Relaxed crystal structures

TaTe2 (I4/mmm), relaxed in r2SCAN:
{"group": "I4/mmm", "cell": {"a": 3.366, "c": 14.062}, "sites": [["Ta", "2a", 0, 0, 0], ["Te", "4e", 0, 0, 0.3779]]}
